Relaxed structures: Si0.96875Ge0.03125/Si0.0625Ge0.9375 on Si(110)

Each layer is strained to the substrate's lattice, and an alloy is one quasirandom cell.

A superlattice of the two layers (Ge62Si66), relaxed in r2SCAN:
128
Lattice="7.682 0 0 0 10.864 0 0 0 31.639" pbc="T T T"
Si 1.922 4.09 0.993
Si 5.76 4.09 0.982
Si 0.002 5.423 0.99
Si 3.839 5.427 0.977
Si 1.922 9.514 0.981
Si 5.76 9.516 0.994
Si 0.001 10.844 0.984
Si 3.84 10.849 0.997
Si -0.001 1.364 2.88
Si 3.842 1.364 2.894
Si 1.919 2.71 2.89
Si 5.763 2.714 2.885
Si 0 6.793 2.894
Si 3.842 6.793 2.883
Si 1.92 8.142 2.887
Si 5.762 8.143 2.896
Si 0 0.011 4.801
Si 3.841 0.002 4.811
Si 1.916 4.069 4.806
Si 5.766 4.069 4.805
Si 0 5.432 4.81
Si 3.841 5.411 4.778
Si 1.916 9.515 4.801
Si 5.766 9.515 4.807
Si 0 1.36 6.729
Si 3.841 1.359 6.731
Si 1.921 2.717 6.73
Si 5.761 2.717 6.729
Si 0 6.792 6.73
Ge 3.841 6.791 6.725
Si 1.896 8.17 6.727
Si 5.786 8.169 6.73
Si 0 0.007 8.656
Si 3.841 0.001 8.65
Si 1.917 4.07 8.654
Si 5.765 4.07 8.654
Si 0 5.434 8.65
Si 3.841 5.414 8.673
Si 1.917 9.512 8.654
Si 5.765 9.512 8.654
Si 0 1.359 10.576
Si 3.841 1.358 10.57
Si 1.918 2.711 10.571
Si 5.765 2.712 10.572
Si 0 6.792 10.57
Si 3.841 6.792 10.571
Si 1.92 8.149 10.573
Si 5.762 8.148 10.57
Si 0 0.001 12.493
Si 1.918 4.076 12.483
Si 5.764 4.076 12.485
Si 0 5.43 12.485
Si 3.841 5.414 12.469
Si 1.917 9.514 12.491
Si 5.765 9.514 12.485
Si 3.841 10.861 12.488
Si 3.842 1.373 14.388
Si 7.681 1.373 14.401
Si 1.92 2.704 14.387
Si 5.762 2.708 14.393
Si 0 6.802 14.391
Ge 3.842 6.804 14.405
Si 1.893 8.158 14.405
Si 5.789 8.159 14.396
Ge 3.84 0.036 16.363
Ge 0.001 0.072 16.408
Ge 1.911 4.022 16.374
Ge 5.771 4.024 16.386
Ge 3.838 5.438 16.413
Ge 0.003 5.47 16.37
Ge 1.909 9.483 16.386
Ge 5.773 9.485 16.374
Si 0.005 1.327 18.435
Ge 3.836 1.321 18.422
Ge 1.893 2.718 18.423
Ge 5.789 2.707 18.432
Ge 0.006 6.768 18.422
Ge 3.834 6.768 18.436
Ge 5.761 8.175 18.417
Ge 1.92 8.201 18.454
Ge 0.026 0.022 20.435
Ge 3.815 0 20.459
Ge 1.918 4.043 20.456
Ge 5.764 4.041 20.458
Ge 3.842 5.452 20.466
Ge 7.681 5.456 20.458
Si 1.915 9.491 20.46
Ge 5.766 9.484 20.455
Ge 0.003 1.324 22.493
Ge 3.838 1.326 22.492
Ge 1.919 2.739 22.497
Ge 5.763 2.734 22.496
Ge 0.006 6.769 22.493
Ge 3.835 6.774 22.499
Ge 1.916 8.201 22.469
Ge 5.767 8.176 22.498
Ge 3.84 0.022 24.534
Ge 1.917 4.041 24.539
Ge 5.765 4.045 24.539
Ge 0.005 5.461 24.535
Ge 3.836 5.455 24.539
Ge 1.915 9.484 24.537
Ge 5.767 9.487 24.539
Ge 0.002 0.046 24.56
Si 0.004 1.331 26.568
Ge 3.838 1.326 26.576
Ge 1.895 2.717 26.572
Ge 5.788 2.711 26.573
Ge 0.006 6.769 26.577
Ge 3.835 6.768 26.575
Ge 1.921 8.195 26.597
Ge 5.761 8.17 26.572
Ge 0.026 0.03 28.571
Ge 3.815 0.004 28.611
Ge 1.916 4.036 28.608
Ge 5.766 4.034 28.606
Ge 3.842 5.447 28.601
Ge -0.001 5.456 28.612
Si 1.914 9.491 28.598
Ge 5.768 9.485 28.605
Ge 0.004 1.311 30.644
Ge 3.835 6.763 30.639
Ge 1.918 8.212 30.616
Ge 3.837 1.313 30.658
Ge 1.919 2.749 30.663
Ge 5.762 2.739 30.654
Ge 0.007 6.761 30.655
Ge 5.764 8.185 30.655
